Relaxed point defects in AgAlZn6Te2S6 (Fmm2)

Each is one defect in a periodic cell, named by the atoms that it adds and removes. Nearby atoms may have rearranged, and its site needn't be the most stable one. Unless it was free, the lattice is the bulk crystal's, which may come from another functional.

One S vacancy (Ag3Al3S17Te6Zn18, charge +2), loosely relaxed in r2SCAN:
47
Lattice="0 7.9539 -5.5851 0 7.9539 5.5851 11.9898 0 -5.5851" pbc="T T T"
S 9.845 7.927 -9.703
Zn 9.787 5.913 -8.457
Zn 9.727 9.923 -8.48
S 8.001 5.884 -7.023
S 7.983 10.016 -7.022
Te 11.971 9.964 -7.039
Zn 11.345 3.75 -5.842
Ag 7.995 7.949 -5.608
Zn 7.873 4.157 -5.512
Zn 8.117 11.744 -5.518
Ag 11.949 15.831 -5.536
Al 4.039 7.938 -5.35
Al 11.939 7.967 -5.351
S 5.935 3.991 -4.2
S 9.843 3.963 -4.183
S 6.147 11.941 -4.185
S 10.054 11.918 -4.204
S 2.138 7.815 -4.141
S 10.091 7.937 -4.13
S 5.894 7.971 -4.139
Zn 6.192 2.04 -2.861
Zn 2.23 5.805 -2.869
Zn 10.136 5.942 -2.9
Zn 5.81 5.968 -2.913
Zn 10.18 9.942 -2.903
Zn 5.854 9.962 -2.908
Zn 6.257 13.941 -2.895
Zn 2.244 9.324 -2.456
S 11.921 5.845 -1.466
S 4.019 5.979 -1.451
S 4.07 10.058 -1.466
Te 4.018 13.898 -1.461
Te 3.951 2.035 -1.379
Te 0.043 5.925 -1.385
Te 7.983 5.939 -1.426
S 11.969 9.925 -1.443
Te 8.012 9.968 -1.426
Zn 4.641 4.206 -0.254
Ag 4.043 8.021 0.049
Zn 3.988 11.761 0.086
Zn 0.021 12.101 0.092
Al 7.991 7.954 0.205
S 2.004 11.926 1.33
S 1.858 8.094 1.435
S 6.14 7.985 1.472
Zn 1.764 10.098 2.716
Zn 1.751 6.587 3.12

One S vacancy (Ag3Al3S17Te6Zn18, charge -2), relaxed in r2SCAN:
47
Lattice="0 7.9539 -5.5851 0 7.9539 5.5851 11.9898 0 -5.5851" pbc="T T T"
S 9.887 7.94 -9.687
Zn 9.835 5.926 -8.433
Zn 9.759 9.95 -8.437
S 7.991 5.867 -7.026
S 7.93 10.012 -7.005
Ag 7.953 7.926 -5.559
Zn 8.036 4.123 -5.489
Zn 8.014 11.763 -5.493
Al 3.953 8.001 -5.332
S 5.998 3.968 -4.216
S 10.106 7.858 -4.187
S 6.002 11.906 -4.212
S 9.994 11.976 -4.244
S 9.935 3.978 -4.111
S 2.11 7.941 -4.09
S 5.837 7.983 -4.097
Zn 10.784 9.927 -2.982
Zn 5.785 5.918 -2.875
Zn 10.216 5.925 -2.851
Zn 6.204 13.864 -2.87
Zn 6.086 2.046 -2.805
Zn 2.162 5.918 -2.844
Zn 2.24 9.956 -2.847
Zn 5.907 9.997 -2.785
Te 3.773 2.002 -1.481
Te 8.233 9.962 -1.476
S 4.003 5.861 -1.437
Te 7.983 5.977 -1.397
Te 0.007 9.967 -1.382
S 4.06 10.012 -1.407
Te 4.016 13.928 -1.393
Te 0.006 5.692 -1.338
Ag 4.04 7.921 0.029
Zn 3.969 4.11 0.095
Zn 3.985 11.766 0.104
Zn 0.004 12.247 0.075
Zn 0.018 3.182 0.202
Al 0 7.83 0.184
Al 8.037 8.002 0.249
S 2 11.971 1.343
S 1.885 7.863 1.399
S 2.066 3.987 1.475
S 6.158 7.974 1.488
Zn 1.197 9.932 2.603
Zn 1.776 5.933 2.734
S -0.001 6.143 4.215
Ag 0.006 8.809 4.887

One S vacancy (Ag3Al3S17Te6Zn18, charge -1, atomic moments summing to 0.6 μB), relaxed in r2SCAN:
47
Lattice="0 7.9539 -5.5851 0 7.9539 5.5851 11.9898 0 -5.5851" pbc="T T T"
S 9.929 7.956 -9.735
Zn 9.827 5.924 -8.473
Zn 9.769 9.938 -8.429
S 8.011 5.873 -7.036
S 7.945 9.994 -7.006
Zn 8.029 4.121 -5.506
Ag 7.983 7.919 -5.542
Zn 8.028 11.73 -5.477
Al 3.943 7.972 -5.348
S 5.997 3.963 -4.222
S 5.998 11.913 -4.221
S 10.031 11.913 -4.205
S 9.971 3.964 -4.14
S 10.138 7.911 -4.136
S 2.062 7.955 -4.144
S 5.827 7.964 -4.116
Zn 2.169 5.922 -2.882
Zn 5.781 5.914 -2.876
Zn 6.209 13.865 -2.867
Zn 6.116 2.041 -2.822
Zn 10.229 5.927 -2.839
Zn 2.238 9.944 -2.848
Zn 10.703 9.937 -2.831
Zn 5.88 9.989 -2.835
Te 3.801 1.991 -1.481
Te 8.198 9.949 -1.477
Te 0.004 5.746 -1.364
S 3.986 5.871 -1.449
Te 7.99 5.936 -1.403
Te 0.012 9.961 -1.394
S 4.056 9.993 -1.423
Te 4.004 13.891 -1.405
Ag 4.018 7.919 0.044
Zn 0.002 3.404 0.144
Zn 3.971 4.115 0.078
Zn 3.971 11.731 0.105
Zn 0.004 12.225 0.07
Al 0 7.856 0.193
Al 8.042 7.973 0.237
S 2.023 3.97 1.44
S 1.857 7.909 1.441
S 1.967 11.91 1.381
S 6.167 7.966 1.482
Zn 1.757 5.928 2.738
Zn 1.293 9.933 2.744
S 0 6.136 4.237
Ag 0.003 8.878 4.895

One Te vacancy (Ag3Al3S18Te5Zn18, charge +2), loosely relaxed in r2SCAN:
47
Lattice="0 7.9539 -5.5851 0 7.9539 5.5851 11.9898 0 -5.5851" pbc="T T T"
S 9.876 7.972 -9.725
Zn 9.723 5.949 -8.449
Te 11.987 6.057 -7.051
S 11.983 13.721 -7.088
S 11.983 2.037 -6.994
S 7.974 5.9 -7.019
S 8.069 9.979 -6.996
Zn 11.986 3.809 -5.556
Ag 11.987 15.8 -5.642
Zn 7.952 4.15 -5.536
Ag 7.92 7.914 -5.533
Zn 7.974 11.746 -5.513
Al 3.991 7.954 -5.383
Al 11.98 7.584 -5.035
S 10 4.002 -4.256
S 5.997 3.96 -4.206
S 5.996 11.902 -4.208
S 9.998 11.945 -4.215
S 2.103 7.977 -4.137
S 5.822 7.953 -4.098
S 10.076 7.979 -4.072
Zn 9.483 2.076 -3.144
Zn 2.508 10.034 -3.143
Zn 5.771 5.91 -2.89
Zn 2.26 5.958 -2.855
Zn 6.215 13.861 -2.897
Zn 6.235 2.027 -2.839
Zn 10.111 5.891 -2.826
Zn 5.745 9.972 -2.845
Zn 10.195 10.035 -2.816
Te 4.016 2.01 -1.444
S 4.008 5.903 -1.428
Te 7.963 5.925 -1.418
S 3.916 9.985 -1.406
Te 7.968 9.963 -1.444
Te 4.027 13.879 -1.416
Zn 4.04 4.153 0.052
Ag 4.074 7.919 0.053
Zn 4.013 11.75 0.087
Al 7.988 7.951 0.201
Zn 0.002 12.432 0.334
S 1.985 4.007 1.325
S 1.989 11.941 1.382
S 1.903 7.975 1.503
S 6.164 7.96 1.494
Zn 1.865 5.895 2.754
Zn 1.784 10.022 2.77

One Te vacancy (Ag3Al3S18Te5Zn18, charge -2), relaxed in r2SCAN:
47
Lattice="0 7.9539 -5.5851 0 7.9539 5.5851 11.9898 0 -5.5851" pbc="T T T"
S 9.885 7.931 -9.785
Zn 9.843 5.968 -8.466
Zn 10.707 9.998 -8.535
S 8.394 10.034 -7.129
S 8.007 5.932 -7.024
S 11.988 13.394 -6.948
Zn 11.985 4.052 -5.619
Zn 7.995 4.18 -5.508
Ag 8.073 8.056 -5.547
Zn 11.985 11.199 -5.529
Zn 8.07 11.657 -5.503
Al 3.986 7.945 -5.36
Al 11.987 8.592 -5.254
S 10.017 4.024 -4.303
S 5.987 3.952 -4.22
S 2.098 7.936 -4.194
S 5.994 11.899 -4.215
S 5.847 7.964 -4.107
S 9.988 11.905 -4.148
S 10.162 7.967 -3.989
Zn 5.779 5.907 -2.871
Zn 2.146 5.967 -2.883
Zn 1.243 10.016 -2.95
Zn 6.207 13.86 -2.865
Zn 6.469 2.04 -2.821
Zn 10.278 5.855 -2.848
Zn 5.513 9.982 -2.823
Zn 10.145 9.999 -2.77
S 3.591 10.036 -1.545
Te 4.144 2.014 -1.41
S -0.001 2.117 -1.363
S 3.979 5.933 -1.441
Te 8.001 5.91 -1.418
Te 0.002 6.357 -1.375
Te 7.849 9.966 -1.415
Te 3.993 13.866 -1.416
Ag 0.001 15.673 -0.163
Ag 3.92 8.06 0.032
Zn 3.989 4.185 0.082
Zn 3.91 11.658 0.081
Al 7.991 7.945 0.225
S 1.963 4.043 1.285
S 1.995 11.9 1.437
S 6.138 7.969 1.488
S 1.829 7.97 1.588
Zn 1.71 5.873 2.741
Zn 1.843 9.994 2.81

One Te vacancy (Ag3Al3S18Te5Zn18, charge +1, atomic moments summing to 0.4 μB), relaxed in r2SCAN:
47
Lattice="0 7.9539 -5.5851 0 7.9539 5.5851 11.9898 0 -5.5851" pbc="T T T"
S 9.863 7.972 -9.734
Zn 9.74 5.95 -8.438
S 11.986 2.046 -6.974
S 7.971 5.903 -7.016
S 8.048 9.988 -7.01
S 11.985 13.694 -7.031
Zn 7.953 4.15 -5.532
Ag 7.933 7.925 -5.531
Zn 7.986 11.76 -5.523
Al 3.994 7.933 -5.401
Zn 11.987 12.45 -5.18
Al 11.986 7.197 -4.737
S 9.992 3.996 -4.268
S 5.977 3.971 -4.224
S 6.008 11.916 -4.214
S 9.979 11.943 -4.193
S 2.12 7.973 -4.144
S 5.821 7.955 -4.109
S 10.046 8.055 -4.092
Zn 9.447 2.077 -3.173
Zn 2.53 10.032 -3.167
Zn 6.219 2.037 -2.855
Zn 5.782 5.915 -2.883
Zn 10.195 5.945 -2.897
Zn 5.763 9.981 -2.859
Zn 6.2 13.864 -2.875
Zn 2.248 5.952 -2.847
Zn 10.207 10.019 -2.814
Te 0.001 6.105 -1.51
Te 3.983 13.877 -1.452
Te 4.023 2.008 -1.427
S 4.017 5.903 -1.429
Te 8.001 5.925 -1.45
S 3.935 9.987 -1.424
Te 7.966 9.958 -1.432
Ag 0.001 15.793 -0.053
Zn 0.001 3.887 -0.018
Zn 4.04 4.155 0.061
Ag 4.061 7.924 0.057
Zn 3.991 11.76 0.064
Al 7.983 7.934 0.188
S 1.996 3.999 1.318
S 2.001 11.939 1.401
S 6.165 7.957 1.49
S 1.939 8.057 1.485
Zn 1.782 5.948 2.679
Zn 1.776 10.012 2.771

One Te vacancy (Ag3Al3S18Te5Zn18, charge -1, atomic moments summing to 0.4 μB), loosely relaxed in r2SCAN:
47
Lattice="0 7.9539 -5.5851 0 7.9539 5.5851 11.9898 0 -5.5851" pbc="T T T"
S 9.891 7.966 -9.74
Zn 9.862 5.926 -8.466
Zn 10.049 10.013 -8.486
S 8.186 10.012 -7.053
S 11.983 2.107 -6.965
S 8.018 5.919 -7.041
S 11.986 13.442 -6.953
Zn 11.986 3.977 -5.583
Zn 11.976 11.226 -5.649
Zn 7.99 4.188 -5.51
Ag 8.053 7.963 -5.499
Zn 8.037 11.724 -5.474
Al 3.982 7.947 -5.355
Al 11.987 8.597 -5.355
S 10.007 4.009 -4.252
S 5.994 3.969 -4.215
S 2.088 7.966 -4.156
S 5.987 11.911 -4.21
S 10.003 11.906 -4.204
S 5.844 7.964 -4.102
S 10.178 7.985 -4.049
Zn 2.116 5.918 -2.882
Zn 5.776 5.915 -2.86
Zn 1.96 10.011 -2.913
Zn 6.207 13.867 -2.861
Zn 6.318 2.04 -2.832
Zn 10.284 5.917 -2.849
Zn 5.676 9.984 -2.829
Zn 10.171 10.005 -2.826
S 3.96 5.919 -1.459
S 3.802 10.008 -1.467
Te 4.064 2.017 -1.405
Te 8.01 5.927 -1.429
Te -0.001 6.285 -1.37
Te 7.929 9.968 -1.402
Te 3.98 13.885 -1.43
Ag 11.982 7.76 -0.172
Zn 3.998 4.188 0.074
Ag 3.934 7.96 0.088
Zn 3.947 11.728 0.106
Al 7.997 7.944 0.233
S 1.977 4.009 1.331
S 1.976 11.897 1.377
S 1.806 7.98 1.538
S 6.139 7.966 1.489
Zn 1.7 5.912 2.735
Zn 1.808 10.002 2.76

One Ag vacancy (Ag2Al3S18Te6Zn18, charge -1), relaxed in r2SCAN:
47
Lattice="0 7.9539 -5.5851 0 7.9539 5.5851 11.9898 0 -5.5851" pbc="T T T"
S 9.888 7.954 -9.76
Zn 9.784 5.973 -8.499
Zn 9.783 9.934 -8.5
S 8.005 5.888 -7.028
S 8.006 10.018 -7.027
Ag 8.014 7.951 -5.553
Zn 8.019 4.153 -5.497
Zn 8.019 11.753 -5.497
Zn 11.988 12.178 -5.549
Al 11.987 7.955 -5.372
Al 3.973 7.955 -5.343
S 5.997 3.98 -4.225
S 10.005 3.979 -4.205
S 2.1 7.956 -4.169
S 5.998 11.927 -4.225
S 10.006 11.929 -4.205
S 5.859 7.955 -4.121
S 10.14 7.955 -4.106
Zn 6.205 2.041 -2.86
Zn 5.786 5.918 -2.866
Zn 2.207 5.971 -2.911
Zn 2.206 9.937 -2.909
Zn 5.786 9.988 -2.865
Zn 6.203 13.865 -2.859
Zn 10.265 5.912 -2.825
Zn 10.267 9.991 -2.822
Te 3.992 2.009 -1.43
Te 0.003 5.931 -1.431
S 3.987 5.891 -1.444
Te 7.998 5.942 -1.426
Te 0.002 9.975 -1.433
S 3.987 10.016 -1.443
Te 8 9.965 -1.428
Te 3.991 13.904 -1.429
Zn 0.005 3.729 0.041
Ag 3.985 7.951 0.034
Zn 3.984 4.154 0.081
Zn 3.982 11.756 0.08
Al 8.01 7.954 0.241
S 1.994 3.983 1.376
S 1.993 11.926 1.376
S 1.85 7.955 1.469
S 6.133 7.953 1.475
Zn 1.718 5.916 2.749
Zn 1.718 9.992 2.749
S 0 6.032 4.227
S 0.002 9.879 4.228

One Zn vacancy (Ag3Al3S18Te6Zn17, charge -2), loosely relaxed in r2SCAN:
47
Lattice="0 7.9539 -5.5851 0 7.9539 5.5851 11.9898 0 -5.5851" pbc="T T T"
S 9.866 7.951 -9.684
Zn 9.767 10.052 -8.495
Zn 9.902 5.926 -8.381
S 8 5.884 -7.039
S 7.989 10.006 -7.003
Zn 7.999 4.179 -5.453
Ag 7.996 7.926 -5.548
Zn 8.035 11.763 -5.503
Al 3.975 7.975 -5.345
S 5.957 3.979 -4.218
S 9.902 3.985 -4.208
S 6.038 11.925 -4.214
S 10.007 11.94 -4.228
S 10.145 7.923 -4.147
S 2.133 7.95 -4.087
S 5.845 7.972 -4.103
Zn 5.782 5.921 -2.872
Zn 10.206 5.857 -2.913
Zn 10.306 9.941 -2.891
Zn 2.233 10.062 -2.906
Zn 6.211 13.868 -2.862
Zn 6.181 2.05 -2.829
Zn 2.095 5.912 -2.801
Zn 5.819 9.999 -2.826
S 0.008 2.166 -1.461
S 3.995 5.887 -1.458
Te 0.007 9.946 -1.453
Te 3.973 2.028 -1.421
Te 7.996 5.97 -1.414
S 4.008 10.004 -1.417
Te 8.04 9.978 -1.423
Te 3.998 13.93 -1.42
Te 0.005 5.733 -1.278
Ag 0.013 0.115 -0.067
Ag 4.008 7.925 0.039
Zn 0.001 12.102 0.047
Zn 4.002 4.189 0.132
Al 0.002 7.866 0.136
Zn 3.967 11.767 0.073
Al 8.015 7.972 0.239
S 1.992 11.927 1.348
S 2.096 3.991 1.372
S 1.854 7.928 1.434
S 6.153 7.967 1.49
Zn 1.781 5.86 2.661
Zn 1.704 9.941 2.698
S 0.002 5.907 4.135

One Zn vacancy (Ag3Al3S18Te6Zn17, charge -1, atomic moments summing to 0.7 μB), relaxed in r2SCAN:
47
Lattice="0 7.9539 -5.5851 0 7.9539 5.5851 11.9898 0 -5.5851" pbc="T T T"
S 9.886 7.955 -9.689
Zn 9.767 10.064 -8.491
Zn 9.836 5.908 -8.418
S 7.999 5.888 -7.027
S 7.993 10.003 -7.009
Ag 7.984 7.934 -5.544
Zn 8.006 11.754 -5.511
Zn 8.001 4.186 -5.438
Al 3.975 7.97 -5.346
S 5.964 3.978 -4.212
S 9.934 3.996 -4.22
S 6.031 11.923 -4.206
S 10 11.936 -4.247
S 10.137 7.928 -4.118
S 2.11 7.957 -4.099
S 5.839 7.966 -4.099
Zn 5.78 5.919 -2.869
Zn 10.185 5.853 -2.897
Zn 10.245 9.975 -2.908
Zn 2.233 10.074 -2.905
Zn 6.213 13.869 -2.862
Zn 6.185 2.045 -2.837
Zn 2.156 5.903 -2.839
Zn 5.817 9.994 -2.83
S 0.003 2.216 -1.485
Te 3.972 2.031 -1.416
S 3.993 5.888 -1.447
Te 7.995 5.959 -1.411
Te 0.008 9.887 -1.438
S 4.004 10 -1.425
Te 8.037 9.987 -1.411
Te 4.009 13.92 -1.409
Te 0.006 5.693 -1.333
Ag 0.006 0.142 -0.102
Ag 4.019 7.932 0.041
Zn 4 4.187 0.145
Zn 3.994 11.755 0.066
Zn 0.004 12.096 0.057
Al 0.002 7.835 0.211
Al 8.018 7.966 0.238
S 1.999 11.924 1.335
S 2.068 4.007 1.366
S 1.863 7.926 1.463
S 6.159 7.964 1.491
Zn 1.816 5.86 2.692
Zn 1.752 9.968 2.679
S 0.003 5.923 4.149

One Al vacancy (Ag3Al2S18Te6Zn18, charge -3), loosely relaxed in r2SCAN:
47
Lattice="0 7.9539 -5.5851 0 7.9539 5.5851 11.9898 0 -5.5851" pbc="T T T"
S 9.844 7.956 -9.683
Zn 9.92 5.856 -8.409
Zn 9.92 10.053 -8.41
S 11.985 2.063 -7.026
S 8.012 5.9 -7.042
S 8.012 10.013 -7.041
S 11.985 13.847 -7.025
Te 11.984 6.098 -6.923
Te 11.985 9.818 -6.926
Ag 0 7.955 -5.552
Zn 8.026 4.18 -5.498
Ag 8.052 7.954 -5.476
Zn 8.026 11.733 -5.499
Al 3.973 7.958 -5.347
S 5.996 3.987 -4.217
S 9.994 4.011 -4.226
S 10.135 7.955 -4.152
S 5.993 11.926 -4.217
S 9.993 11.902 -4.226
S 2.144 7.956 -4.095
S 5.839 7.956 -4.105
Zn 10.233 6.056 -2.948
Zn 10.234 9.853 -2.948
Zn 6.21 2.042 -2.85
Zn 2.054 5.853 -2.824
Zn 5.783 5.921 -2.844
Zn 5.782 9.99 -2.844
Zn 2.055 10.057 -2.824
Zn 6.209 13.867 -2.849
S 3.968 5.904 -1.465
S 3.968 10.009 -1.463
Te 3.995 2.023 -1.41
Te 8.005 5.942 -1.407
Te 8.006 9.973 -1.409
Te 3.995 13.893 -1.407
Zn 0.009 3.906 -0.044
Zn 0.008 12.003 -0.043
Zn 3.968 4.192 0.086
Ag 3.934 7.955 0.101
Zn 3.97 11.722 0.086
Al 8.009 7.958 0.24
S 2.002 4.023 1.365
S 1.853 7.956 1.431
S 2.003 11.891 1.363
S 6.146 7.956 1.484
Zn 1.752 6.062 2.642
Zn 1.752 9.85 2.641

One Al vacancy (Ag3Al2S18Te6Zn18, charge -2, atomic moments summing to 0.7 μB), relaxed in r2SCAN:
47
Lattice="0 7.9539 -5.5851 0 7.9539 5.5851 11.9898 0 -5.5851" pbc="T T T"
S 9.854 7.957 -9.743
Zn 9.882 5.913 -8.445
Zn 9.878 9.996 -8.445
S 11.988 2.165 -7.008
S 8.019 5.911 -7.042
S 8.018 10 -7.042
S 11.989 13.748 -7.009
Zn 8.022 4.183 -5.504
Zn 8.021 11.728 -5.504
Al 3.997 7.957 -5.367
Ag 8.067 7.953 -5.45
S 5.995 3.985 -4.226
S 10 4.015 -4.2
S 5.993 11.928 -4.226
S 9.998 11.899 -4.2
S 2.133 7.955 -4.148
S 5.845 7.956 -4.108
S 10.169 7.958 -4.132
Zn 6.214 2.043 -2.858
Zn 2.108 5.902 -2.858
Zn 5.77 5.919 -2.858
Zn 10.213 6.063 -2.909
Zn 10.213 9.85 -2.908
Zn 2.113 10.005 -2.861
Zn 5.77 9.992 -2.859
Zn 6.214 13.866 -2.856
S 3.967 5.913 -1.456
S 3.968 9.998 -1.456
Te 4.008 2.029 -1.409
Te 7.984 5.933 -1.411
Te 0.002 6.21 -1.381
Te 0.004 9.708 -1.384
Te 7.984 9.979 -1.411
Te 4.009 13.884 -1.408
Zn 0 3.957 0.059
Zn 3.968 4.191 0.086
Ag 3.925 7.952 0.133
Zn 3.97 11.721 0.084
Zn 0 11.955 0.061
Al 7.983 7.956 0.219
S 1.987 4.027 1.387
S 1.819 7.957 1.442
S 1.99 11.886 1.387
S 6.141 7.955 1.485
Zn 1.777 6.071 2.675
Zn 1.775 9.842 2.674
Ag 0.002 7.956 5.501

One interstitial S atom (Ag3Al3S19Te6Zn18, charge -2), loosely relaxed in r2SCAN:
49
Lattice="0 7.9539 -5.5851 0 7.9539 5.5851 11.9898 0 -5.5851" pbc="T T T"
S 9.851 7.974 -9.731
Zn 9.769 5.94 -8.496
Zn 9.756 9.978 -8.467
S 7.994 5.942 -7.054
S 11.985 2.081 -6.996
Te 11.932 5.928 -7.026
S 7.977 10.007 -7.043
Te 11.934 9.956 -6.991
Zn 7.929 4.172 -5.606
Zn 11.816 3.83 -5.467
Ag 7.984 7.964 -5.533
Zn 8.172 11.771 -5.541
Al 11.912 7.925 -5.382
Ag 0.106 8.073 -5.411
Al 3.944 8.172 -5.29
S 3.745 10.263 -4.433
S 6.017 4.008 -4.282
S 9.814 3.951 -4.239
S 10.073 11.916 -4.193
S 6.315 12.031 -4.24
S 5.892 7.807 -4.13
S 10.098 7.926 -4.09
S 2.109 7.696 -3.993
Zn 6.347 2.017 -3.097
Zn 5.543 9.947 -2.962
Zn 5.757 5.883 -2.894
Zn 10.213 5.86 -2.898
Zn 6.178 13.911 -2.884
Zn 2.194 5.746 -2.826
Zn 10.189 9.958 -2.826
Zn 2.172 10.079 -2.796
Te 4.099 1.824 -1.945
Te 8.014 5.915 -1.502
Te 7.925 9.955 -1.503
S 4.007 5.784 -1.399
Te 3.96 13.932 -1.406
S 11.839 6.02 -1.293
S 3.945 9.911 -1.193
Zn 4.501 3.903 -0.247
Al 8.056 7.93 0.111
Zn 3.984 11.766 0.08
Zn 0.003 12.146 0.053
Ag 3.947 7.803 0.152
S 1.948 11.889 1.327
S 6.237 7.905 1.364
S 1.741 7.957 1.471
S 1.436 4.192 1.618
Zn 1.726 9.994 2.653
Zn 1.641 6.04 2.851

One interstitial S atom (Ag3Al3S19Te6Zn18, charge -1, atomic moments summing to 0.7 μB), loosely relaxed in r2SCAN:
49
Lattice="0 7.9539 -5.5851 0 7.9539 5.5851 11.9898 0 -5.5851" pbc="T T T"
S 9.815 7.964 -9.701
Zn 9.773 5.924 -8.471
Zn 9.755 9.978 -8.453
S 11.987 2.075 -6.954
S 7.996 5.942 -7.032
Te 11.931 5.907 -6.987
S 7.991 10.005 -6.998
Te 11.94 9.952 -7
S 11.842 13.964 -6.874
Zn 7.947 4.151 -5.608
Ag 8.035 7.951 -5.51
Zn 8.177 11.764 -5.502
Zn 11.987 12.128 -5.53
Zn 11.837 3.815 -5.413
Al 11.936 7.935 -5.378
Ag 0.062 8.049 -5.386
Al 3.949 8.003 -5.279
S 3.678 10.196 -4.733
S 6 3.981 -4.3
S 9.828 3.963 -4.211
S 10.075 11.91 -4.169
S 6.284 12.031 -4.187
S 5.903 7.803 -4.136
S 10.129 7.944 -4.07
S 2.1 7.697 -3.971
Zn 5.574 9.962 -3.081
Zn 6.384 2.061 -3.033
Zn 5.789 5.862 -2.904
Zn 10.193 5.889 -2.872
Zn 2.13 10.076 -2.898
Zn 2.161 5.731 -2.81
Zn 10.19 9.962 -2.787
Zn 6.184 13.952 -2.839
Te 4.074 1.784 -1.916
Te 8.001 5.918 -1.45
Te 7.909 9.948 -1.507
S 4.014 5.816 -1.428
S 3.943 9.952 -1.401
Te 3.949 13.906 -1.407
Zn 4.529 4.066 -0.159
Zn 3.974 11.723 0.034
Ag 3.957 7.904 0.068
Al 8.018 7.954 0.141
S 1.963 11.873 1.323
S 6.178 7.95 1.399
S 1.783 7.965 1.466
S 1.56 4.196 1.59
Zn 1.68 9.998 2.668
Zn 1.625 6.049 2.856

One interstitial Te atom (Ag3Al3S18Te7Zn18, charge -2), loosely relaxed in r2SCAN:
49
Lattice="0 7.9539 -5.5851 0 7.9539 5.5851 11.9898 0 -5.5851" pbc="T T T"
S 9.813 7.919 -9.783
Zn 9.873 9.864 -8.448
Te 11.865 5.878 -7.333
S 7.996 5.869 -7.077
S 8.033 9.923 -7.083
Te 11.979 9.756 -6.839
S 11.903 13.92 -6.667
Zn 11.673 3.804 -5.702
Zn 7.935 4.106 -5.603
Zn 8.083 11.704 -5.63
Ag 7.996 7.9 -5.543
Ag 0.135 8.087 -5.308
Al 3.801 8.446 -5.202
Te 2.591 10.806 -4.557
S 9.799 3.79 -4.256
S 6.025 4.035 -4.28
S 9.979 11.802 -4.267
S 5.804 8.041 -4.181
S 6.206 11.928 -4.23
S 10.13 7.814 -4.129
S 2.157 7.611 -3.887
Zn 6.42 1.989 -3.135
Zn 9.675 13.809 -3.073
Zn 10.559 5.725 -2.987
Zn 10.237 9.832 -2.955
Zn 5.835 6.014 -2.944
Zn 5.746 10.006 -2.916
Zn 6.162 13.879 -2.867
Zn 2.259 5.626 -2.789
Zn 2.256 9.514 -2.402
Te 4.263 1.952 -1.805
Te 8.102 5.871 -1.586
Te 8.019 9.918 -1.527
S 11.983 9.94 -1.477
S 4.095 5.881 -1.446
Te 4.021 14.016 -1.322
S 4.177 9.906 -1.235
Zn 4.482 4.044 -0.191
Al 8.043 7.864 0.047
Zn 4.035 11.789 0.036
Zn 0.022 11.996 0.099
Ag 3.961 7.801 0.183
Al 0.114 7.429 0.409
S 0.671 5.36 1.339
S 6.246 7.854 1.349
S 2.049 11.863 1.3
S 1.921 8.16 1.576
Zn 1.845 10.107 2.757
Zn 1.76 6.287 3.113

One interstitial Te atom (Ag3Al3S18Te7Zn18, charge -1, atomic moments summing to 0.6 μB), loosely relaxed in r2SCAN:
49
Lattice="0 7.9539 -5.5851 0 7.9539 5.5851 11.9898 0 -5.5851" pbc="T T T"
S 9.807 7.917 -9.741
Zn 9.73 5.839 -8.627
Zn 9.856 9.879 -8.445
Te 11.957 5.94 -7.338
S 8.014 5.799 -7.073
S 8.029 9.903 -7.062
S 11.876 13.973 -6.589
Zn 11.651 3.846 -5.737
Zn 7.926 4.051 -5.564
Ag 8.065 7.851 -5.603
Zn 8.091 11.657 -5.595
Al 4.082 7.881 -5.404
Ag 0.102 8.184 -5.329
S 10 11.801 -4.267
S 9.81 3.812 -4.241
S 5.995 3.928 -4.245
S 10.139 7.833 -4.155
S 5.935 7.897 -4.169
S 6.175 11.845 -4.236
S 2.282 7.782 -4.082
Zn 6.327 1.927 -3.002
Zn 10.19 9.833 -2.991
Zn 2.296 5.786 -2.898
Zn 10.467 5.785 -2.9
Zn 5.883 5.889 -2.903
Zn 5.821 9.903 -2.919
Zn 6.25 13.812 -2.926
Zn 2.275 9.642 -2.584
Te 4.174 1.88 -1.549
Te 8.097 5.848 -1.508
S 4.097 5.867 -1.476
Te 8.014 9.879 -1.501
S 11.921 9.967 -1.524
Te 4.02 13.8 -1.479
Te 0.031 9.786 -1.313
S 4.155 9.863 -1.347
Zn 4.406 4.089 -0.102
Ag 3.975 7.802 0.143
Al 8.023 7.863 0.111
Zn 4.041 11.654 0.062
Zn 0.05 12.002 0.09
Al 0.145 7.559 0.381
Te 2.241 3.32 1.03
S 2.082 11.905 1.318
S 6.201 7.842 1.398
S 0.568 5.509 1.456
S 1.971 8.251 1.578
Zn 1.824 10.167 2.799
Zn 1.677 6.479 3.182

One interstitial Ag atom (Ag4Al3S18Te6Zn18, charge +1), loosely relaxed in r2SCAN:
49
Lattice="0 7.9539 -5.5851 0 7.9539 5.5851 11.9898 0 -5.5851" pbc="T T T"
S 9.692 7.962 -9.561
Zn 9.774 5.863 -8.415
Zn 9.778 10.058 -8.419
S 7.991 5.902 -6.998
S 7.996 10.038 -7
Ag 8.047 7.971 -5.569
Zn 7.996 4.172 -5.488
Zn 7.997 11.763 -5.487
Al 4.169 7.972 -5.276
S 6.012 3.996 -4.2
S 10.006 3.998 -4.22
S 6.011 11.949 -4.204
S 10.009 11.939 -4.226
S 2.247 7.968 -4.092
S 10.156 7.967 -4.117
S 5.993 7.97 -4.041
Zn 6.251 2.048 -2.887
Zn 2.235 5.924 -2.862
Zn 10.183 5.94 -2.896
Zn 2.234 10.009 -2.863
Zn 10.177 9.995 -2.908
Zn 6.246 13.894 -2.888
Zn 5.831 5.918 -2.83
Zn 5.823 10.024 -2.837
S 0.006 2.101 -1.475
Te 4.066 2.045 -1.4
Te 0.019 5.948 -1.44
S 4.017 5.921 -1.438
Te 8.027 5.955 -1.391
Te 0.021 9.984 -1.439
S 4.015 10.032 -1.436
Te 8.024 9.983 -1.399
Te 4.065 13.902 -1.402
Ag 11.312 7.976 -0.153
Ag 3.989 7.975 0.019
Zn 0.005 3.826 0.088
Zn 4.039 4.207 0.083
Zn 4.039 11.745 0.091
Zn 0.011 12.104 0.091
Al -0.001 7.966 0.192
Al 7.919 7.971 0.239
S 2.026 3.967 1.337
S 2.029 11.966 1.344
S 1.861 7.962 1.447
S 6.075 7.973 1.485
Zn 1.825 5.86 2.648
Zn 1.83 10.063 2.641
S 0.008 5.882 4.122
Ag 1.833 7.969 4.464
